Relaxed structures: Cm AlGa3N4(010) [wurtzite (11-20)] on Amm2 BaTiO3(010)

2 cells of AlGa3N4(010) on 5 of BaTiO3(010), with [001] along [001]; the film is strained by +3.8% and −3.4% in the plane and −0.2% along its normal. The learned potential PET-MAD placed the film on the substrate, for up to three pairs of terminations. DFT then relaxed up to 6 Å on each side of the interface, with the rest of the substrate held and the rest of the film rigid, and the same atoms of each slab alone.

The interface (24 Al, 35 Ba, 72 Ga, 96 N, 105 O and 35 Ti atoms), relaxed in r2SCAN+rVV10:
367
Lattice="0 5.6833 0 -19.8579 0 0 0 0 51.2" pbc="T T F"
O -17.874 1.417 6.516
O -13.903 1.417 6.516
O -9.931 1.417 6.516
O -5.96 1.417 6.516
O -1.988 1.417 6.516
Ba -19.855 0.006 7.576
Ba -15.883 0.006 7.576
Ba -11.912 0.006 7.576
Ba -7.94 0.006 7.576
Ba -3.968 0.006 7.576
O -15.891 3.015 7.673
O -11.92 3.015 7.673
O -7.948 3.015 7.673
O -3.977 3.015 7.673
O -0.005 3.015 7.673
Ti -17.863 2.628 7.759
Ti -13.891 2.628 7.759
Ti -9.919 2.628 7.759
Ti -5.948 2.628 7.759
Ti -1.976 2.628 7.759
O -17.876 4.432 9.059
O -13.904 4.432 9.059
O -9.932 4.432 9.059
O -5.961 4.432 9.059
O -1.989 4.432 9.059
O -17.872 1.513 9.179
O -13.9 1.513 9.179
O -9.928 1.513 9.179
O -5.957 1.513 9.179
O -1.985 1.513 9.179
O -15.889 0.065 10.508
O -11.918 0.065 10.508
O -7.946 0.065 10.508
O -3.975 0.065 10.508
O -0.003 0.065 10.508
Ti -17.866 5.599 10.505
Ti -13.894 5.599 10.505
Ti -9.923 5.599 10.505
Ti -5.951 5.599 10.505
Ti -1.98 5.599 10.505
Ba -19.855 2.854 10.558
Ba -15.883 2.854 10.558
Ba -11.912 2.854 10.558
Ba -7.94 2.854 10.558
Ba -3.969 2.854 10.558
O -17.872 4.354 11.922
O -13.9 4.354 11.922
O -9.929 4.354 11.922
O -5.957 4.354 11.922
O -1.986 4.354 11.922
O -17.872 1.513 11.969
O -13.9 1.513 11.969
O -9.929 1.513 11.969
O -5.957 1.513 11.969
O -1.986 1.513 11.969
Ba -15.886 0.007 13.363
Ba -11.915 0.007 13.363
Ba -7.943 0.007 13.363
Ba -3.972 0.007 13.363
Ba 0 0.007 13.363
Ti -17.872 2.783 13.363
Ti -13.9 2.783 13.363
Ti -9.929 2.783 13.363
Ti -5.957 2.783 13.363
Ti -1.986 2.783 13.363
O -15.886 2.919 13.363
O -11.915 2.919 13.363
O -7.943 2.919 13.363
O -3.972 2.919 13.363
O 0 2.919 13.363
O -17.872 1.513 14.756
O -13.9 1.513 14.756
O -9.929 1.513 14.756
O -5.957 1.513 14.756
O -1.986 1.513 14.756
O -17.872 4.354 14.803
O -13.9 4.354 14.803
O -9.929 4.354 14.803
O -5.957 4.354 14.803
O -1.986 4.354 14.803
O -15.886 0.078 16.197
O -11.915 0.078 16.197
O -7.943 0.078 16.197
O -3.972 0.078 16.197
O 0 0.078 16.197
Ba -15.886 2.849 16.197
Ba -11.915 2.849 16.197
Ba -7.943 2.849 16.197
Ba -3.972 2.849 16.197
Ba 0 2.849 16.197
Ti -17.872 5.625 16.197
Ti -13.9 5.625 16.197
Ti -9.929 5.625 16.197
Ti -5.957 5.625 16.197
Ti -1.986 5.625 16.197
O -17.872 1.513 17.637
O -13.9 1.513 17.637
O -9.929 1.513 17.637
O -5.957 1.513 17.637
O -1.986 1.513 17.637
O -17.872 4.354 17.59
O -13.9 4.354 17.59
O -9.929 4.354 17.59
O -5.957 4.354 17.59
O -1.986 4.354 17.59
Ba -15.886 0.007 19.031
Ba -11.915 0.007 19.031
Ba -7.943 0.007 19.031
Ba -3.972 0.007 19.031
Ba 0 0.007 19.031
Ti -17.872 2.783 19.031
Ti -13.9 2.783 19.031
Ti -9.929 2.783 19.031
Ti -5.957 2.783 19.031
Ti -1.986 2.783 19.031
O -15.886 2.919 19.031
O -11.915 2.919 19.031
O -7.943 2.919 19.031
O -3.972 2.919 19.031
O 0 2.919 19.031
O -17.875 1.485 20.414
O -1.974 1.492 20.421
O -13.899 1.558 20.431
O -5.953 1.572 20.432
O -17.866 4.307 20.428
O -1.979 4.32 20.445
O -9.932 1.58 20.477
O -13.882 4.38 20.468
O -9.927 4.358 20.515
O -5.969 4.405 20.514
Ti -17.897 5.609 21.748
O -19.819 0.043 21.788
O -15.926 0.08 21.824
Ba -0.004 2.84 21.751
Ti -9.94 5.625 21.836
Ti -2.013 5.616 21.787
O -3.887 0.079 21.877
O -11.914 0.163 21.868
O -7.958 0.179 21.901
Ba -15.77 2.838 21.855
Ba -4.092 2.867 21.863
Ti -13.87 5.645 21.899
Ba -11.915 2.859 22.008
Ti -6.017 5.673 21.968
Ba -7.948 2.891 22.068
O -17.922 4.293 23.215
O -1.874 4.34 23.242
O -13.907 4.406 23.212
O -17.936 1.337 23.274
O -1.869 1.345 23.29
O -5.965 4.471 23.291
O -9.962 4.661 23.332
O -5.943 1.523 23.425
O -13.872 1.464 23.458
O -9.934 1.944 23.777
Ti -17.942 2.721 24.428
Ti -1.908 2.744 24.434
O -15.914 2.871 24.534
O -19.829 2.956 24.475
O -3.869 2.958 24.487
Ba -16.072 5.528 24.5
Ba -12.13 5.503 24.748
Ba -3.719 5.575 24.668
Ba -19.803 0.011 24.761
Ba -7.864 5.676 24.799
Ti -14.29 2.352 25.232
Ti -5.596 2.454 25.194
Ti -10.297 2.361 25.501
O -12.179 2.698 25.562
O -7.385 2.897 25.611
O -5.474 0.89 26.038
O -10.016 0.729 26.117
O -14.421 0.788 26.071
O -17.778 2.069 26.065
O -2.06 2.123 26.08
N -14.582 3.348 27.08
N -4.872 3.405 27.092
N -9.733 3.358 27.175
N -17.09 5.004 27.244
Ga -2.943 3.257 27.344
Al -7.849 3.365 27.308
N -2.4 5.111 27.331
Al -17.822 3.28 27.42
N -7.398 5.12 27.442
Ga -15.213 5.159 27.431
Ga -5.538 5.207 27.445
N -19.62 3.449 27.487
Ga -12.715 3.386 27.454
N -12.169 5.152 27.484
Ga -10.303 5.182 27.537
Ga -0.614 4.997 27.779
Ga -17.721 0.408 28.746
Al -2.929 0.457 28.845
Ga -15.261 2.357 28.766
Ga -5.391 2.408 28.767
N -19.654 0.543 28.927
N -14.633 0.513 28.915
Al -12.759 0.46 28.915
Ga -7.827 0.496 28.928
N -4.794 0.542 28.886
N -17.176 2.309 28.902
N -12.197 2.28 28.906
N -2.366 2.269 28.913
Ga -10.275 2.377 28.87
N -7.327 2.394 28.852
Ga -0.42 2.365 28.879
N -9.732 0.542 29.005
Al -17.756 3.294 30.445
N -14.706 3.339 30.385
Al -7.813 3.349 30.448
N -9.702 3.371 30.439
N -4.813 3.357 30.396
N -17.21 5.137 30.432
N -19.647 3.336 30.493
Ga -12.785 3.334 30.473
Ga -2.882 3.32 30.461
Ga -15.285 5.214 30.468
N -12.259 5.228 30.52
Ga -10.329 5.223 30.531
N -7.27 5.176 30.511
Ga -5.352 5.236 30.48
N -2.338 5.228 30.454
Ga -0.38 5.199 30.524
Ga -17.745 0.48 32.009
N -14.682 0.515 32.034
N -4.745 0.525 32.039
Al -2.865 0.49 32.031
N -12.235 2.324 32.038
N -2.32 2.323 32.041
N -17.223 2.387 32.036
Ga -15.287 2.381 32.004
Ga -10.3 2.388 32.031
N -7.298 2.404 32.027
Ga -5.357 2.388 32.01
Ga -0.382 2.38 32.048
N -19.675 0.515 32.053
Al -12.803 0.494 32.054
N -9.745 0.527 32.069
Ga -7.824 0.504 32.054
Al -17.755 3.331 33.61
Ga -12.792 3.335 33.61
Al -7.826 3.331 33.61
Ga -2.863 3.335 33.61
N -19.637 3.36 33.609
N -14.721 3.354 33.609
N -9.708 3.36 33.609
N -4.792 3.354 33.609
N -17.208 5.167 33.61
Ga -15.273 5.227 33.609
N -12.261 5.239 33.61
Ga -10.32 5.217 33.609
N -7.279 5.167 33.61
Ga -5.344 5.227 33.609
N -2.332 5.239 33.61
Ga -0.391 5.217 33.609
N -19.685 0.512 35.186
Ga -17.756 0.493 35.187
N -14.673 0.518 35.186
Al -12.79 0.489 35.186
N -9.756 0.512 35.186
Ga -7.827 0.493 35.187
N -4.744 0.518 35.186
Al -2.861 0.489 35.186
N -12.244 2.325 35.187
N -2.315 2.325 35.187
N -17.225 2.398 35.187
Ga -15.285 2.375 35.186
Ga -10.309 2.385 35.186
N -7.296 2.398 35.187
Ga -5.356 2.375 35.186
Ga -0.38 2.385 35.186
Al -17.755 3.331 36.763
Ga -12.792 3.335 36.764
Al -7.826 3.331 36.763
Ga -2.863 3.335 36.764
N -19.637 3.36 36.763
N -14.721 3.354 36.763
N -9.708 3.36 36.763
N -4.792 3.354 36.763
N -17.208 5.167 36.764
Ga -15.273 5.227 36.763
N -12.261 5.239 36.763
Ga -10.32 5.217 36.763
N -7.279 5.167 36.764
Ga -5.344 5.227 36.763
N -2.332 5.239 36.763
Ga -0.391 5.217 36.763
N -19.685 0.512 38.34
Ga -17.756 0.493 38.34
N -14.673 0.518 38.339
Al -12.79 0.489 38.34
N -9.756 0.512 38.34
Ga -7.827 0.493 38.34
N -4.744 0.518 38.339
Al -2.861 0.489 38.34
N -12.244 2.325 38.34
N -2.315 2.325 38.34
N -17.225 2.398 38.34
Ga -15.285 2.375 38.339
Ga -10.309 2.385 38.339
N -7.296 2.398 38.34
Ga -5.356 2.375 38.339
Ga -0.38 2.385 38.339
Al -17.755 3.331 39.917
Ga -12.792 3.335 39.917
Al -7.826 3.331 39.917
Ga -2.863 3.335 39.917
N -19.637 3.36 39.916
N -14.721 3.354 39.916
N -9.708 3.36 39.916
N -4.792 3.354 39.916
N -17.208 5.167 39.917
Ga -15.273 5.227 39.916
N -12.261 5.239 39.917
Ga -10.32 5.217 39.916
N -7.279 5.167 39.917
Ga -5.344 5.227 39.916
N -2.332 5.239 39.917
Ga -0.391 5.217 39.916
N -19.688 0.496 41.506
Ga -17.757 0.5 41.468
N -14.68 0.501 41.5
Al -12.795 0.495 41.466
N -9.759 0.496 41.506
Ga -7.828 0.5 41.468
N -4.751 0.501 41.5
Al -2.866 0.495 41.466
N -12.245 2.332 41.49
N -2.316 2.332 41.49
N -17.231 2.406 41.486
Ga -15.286 2.366 41.47
Ga -10.311 2.374 41.466
N -7.302 2.406 41.486
Ga -5.357 2.366 41.47
Ga -0.382 2.374 41.466
N -19.628 3.345 43.078
Al -17.749 3.342 43.091
N -14.711 3.345 43.076
N -9.7 3.345 43.078
Al -7.82 3.342 43.091
N -4.782 3.345 43.076
Ga -12.789 3.353 43.106
Ga -2.86 3.353 43.106
N -17.203 5.16 43.072
Ga -15.271 5.199 43.124
N -12.253 5.239 43.056
Ga -10.321 5.191 43.122
N -7.274 5.16 43.072
Ga -5.342 5.199 43.124
N -2.324 5.239 43.056
Ga -0.392 5.191 43.122
Ga -17.871 0.666 44.415
Al -12.888 0.674 44.397
Ga -7.942 0.666 44.415
Al -2.959 0.674 44.397
Ga -15.376 2.163 44.425
Ga -10.408 2.183 44.419
Ga -5.447 2.163 44.425
Ga -0.479 2.183 44.419
N -14.641 0.484 44.647
N -4.712 0.484 44.647
N -12.214 2.333 44.615
N -2.285 2.333 44.615
N -17.186 2.379 44.578
N -7.257 2.379 44.578
N -19.674 0.466 44.681
N -9.745 0.466 44.681

The strained slab of Cm AlGa3N4(010) [wurtzite (11-20)] alone (24 Al, 72 Ga and 96 N atoms), relaxed in r2SCAN+rVV10:
192
Lattice="0 5.6833 0 -19.8579 0 0 0 0 30.72" pbc="T T F"
N -19.595 3.345 6.69
N -14.704 3.322 6.651
N -9.666 3.344 6.69
N -4.775 3.322 6.651
N -17.169 5.19 6.725
N -7.24 5.19 6.725
N -12.217 5.219 6.766
N -2.288 5.219 6.766
Al -17.839 3.529 6.931
Ga -12.898 3.503 6.906
Al -7.91 3.529 6.931
Ga -2.969 3.504 6.906
Ga -15.358 5.048 6.899
Ga -10.402 5.028 6.896
Ga -5.429 5.048 6.899
Ga -0.473 5.028 6.896
Ga -17.744 0.525 8.229
Al -12.777 0.509 8.243
Ga -7.815 0.525 8.229
Al -2.849 0.509 8.243
Ga -15.274 2.365 8.212
Ga -10.294 2.374 8.209
Ga -5.345 2.365 8.212
Ga -0.365 2.375 8.209
N -19.663 0.521 8.258
N -14.656 0.52 8.258
N -9.735 0.52 8.258
N -4.728 0.521 8.258
N -12.225 2.326 8.265
N -2.296 2.327 8.265
N -17.207 2.41 8.285
N -7.278 2.41 8.285
N -19.636 3.359 9.838
N -14.711 3.351 9.832
N -9.707 3.359 9.838
N -4.782 3.351 9.833
Al -17.751 3.353 9.87
Ga -12.782 3.353 9.863
Al -7.822 3.352 9.87
Ga -2.853 3.353 9.863
N -17.198 5.189 9.851
Ga -15.265 5.228 9.862
Ga -10.315 5.223 9.858
N -7.269 5.189 9.851
Ga -5.336 5.228 9.862
Ga -0.386 5.224 9.858
N -12.257 5.26 9.858
N -2.328 5.26 9.858
N -19.674 0.526 11.42
Ga -17.749 0.508 11.419
N -14.665 0.53 11.42
Al -12.783 0.506 11.422
N -9.745 0.526 11.42
Ga -7.82 0.508 11.419
N -4.736 0.53 11.42
Al -2.854 0.506 11.422
N -12.23 2.337 11.424
N -2.301 2.338 11.423
N -17.218 2.409 11.427
Ga -15.277 2.389 11.413
Ga -10.296 2.397 11.414
N -7.289 2.409 11.427
Ga -5.349 2.389 11.413
Ga -0.367 2.397 11.414
Al -17.747 3.344 12.993
Ga -12.784 3.348 12.994
Al -7.818 3.344 12.993
Ga -2.855 3.348 12.994
N -19.63 3.373 12.993
N -14.713 3.367 12.993
N -9.701 3.373 12.993
N -4.784 3.367 12.993
N -17.201 5.18 12.994
Ga -15.265 5.24 12.993
Ga -10.312 5.23 12.993
N -7.272 5.18 12.994
Ga -5.336 5.24 12.993
Ga -0.384 5.23 12.993
N -12.253 5.253 12.993
N -2.324 5.253 12.993
N -19.678 0.526 14.57
Ga -17.749 0.506 14.57
N -14.665 0.532 14.569
Al -12.783 0.502 14.57
N -9.749 0.526 14.57
Ga -7.82 0.506 14.57
N -4.736 0.532 14.569
Al -2.854 0.502 14.57
N -12.236 2.339 14.571
N -2.307 2.339 14.571
N -17.217 2.411 14.57
Ga -15.277 2.388 14.569
Ga -10.301 2.399 14.569
N -7.288 2.411 14.57
Ga -5.348 2.388 14.569
Ga -0.372 2.399 14.569
Al -17.747 3.344 16.147
Ga -12.784 3.348 16.147
Al -7.818 3.344 16.147
Ga -2.855 3.348 16.147
N -19.63 3.373 16.146
N -14.713 3.367 16.146
N -9.701 3.373 16.146
N -4.784 3.367 16.146
N -17.201 5.18 16.147
Ga -15.265 5.24 16.146
Ga -10.312 5.23 16.146
N -7.272 5.18 16.147
Ga -5.336 5.24 16.146
Ga -0.384 5.23 16.146
N -12.253 5.253 16.147
N -2.324 5.253 16.147
N -19.678 0.526 17.723
Ga -17.749 0.506 17.724
N -14.665 0.532 17.723
Al -12.783 0.502 17.724
N -9.749 0.526 17.723
Ga -7.82 0.506 17.724
N -4.736 0.532 17.723
Al -2.854 0.502 17.724
N -12.236 2.339 17.724
N -2.307 2.339 17.724
N -17.217 2.411 17.724
Ga -15.277 2.388 17.723
Ga -10.301 2.399 17.723
N -7.288 2.411 17.724
Ga -5.348 2.388 17.723
Ga -0.372 2.399 17.723
Al -17.747 3.344 19.3
Ga -12.784 3.348 19.301
Al -7.818 3.344 19.3
Ga -2.855 3.348 19.301
N -19.63 3.373 19.3
N -14.713 3.367 19.3
N -9.701 3.373 19.3
N -4.784 3.367 19.3
N -17.201 5.18 19.301
Ga -15.265 5.24 19.3
Ga -10.312 5.23 19.3
N -7.272 5.18 19.301
Ga -5.336 5.24 19.3
Ga -0.384 5.23 19.3
N -12.253 5.253 19.3
N -2.324 5.253 19.3
Al -12.787 0.509 20.85
Al -2.858 0.509 20.85
Ga -10.303 2.387 20.85
Ga -0.374 2.387 20.85
N -19.681 0.509 20.889
Ga -17.749 0.513 20.852
N -14.673 0.514 20.884
N -9.752 0.509 20.889
Ga -7.82 0.513 20.852
N -4.744 0.514 20.884
N -12.238 2.346 20.874
N -2.309 2.346 20.874
N -17.223 2.419 20.87
Ga -15.279 2.38 20.854
N -7.294 2.419 20.87
Ga -5.35 2.38 20.854
N -12.245 5.252 22.439
N -2.316 5.252 22.439
N -19.621 3.359 22.462
Al -17.742 3.355 22.475
N -14.703 3.359 22.46
Ga -12.781 3.366 22.49
N -9.692 3.359 22.462
Al -7.813 3.355 22.475
N -4.774 3.359 22.46
Ga -2.852 3.366 22.49
N -17.196 5.173 22.455
Ga -15.264 5.213 22.507
Ga -10.313 5.204 22.505
N -7.267 5.173 22.455
Ga -5.335 5.213 22.507
Ga -0.385 5.204 22.505
Ga -17.863 0.68 23.799
Al -12.881 0.688 23.781
Ga -7.934 0.68 23.799
Al -2.952 0.688 23.781
Ga -15.368 2.177 23.809
Ga -10.401 2.196 23.803
Ga -5.439 2.177 23.809
Ga -0.472 2.196 23.803
N -14.633 0.498 24.03
N -4.705 0.498 24.03
N -12.207 2.346 23.999
N -2.277 2.346 23.999
N -17.178 2.392 23.961
N -7.25 2.392 23.961
N -19.666 0.479 24.065
N -9.737 0.479 24.065
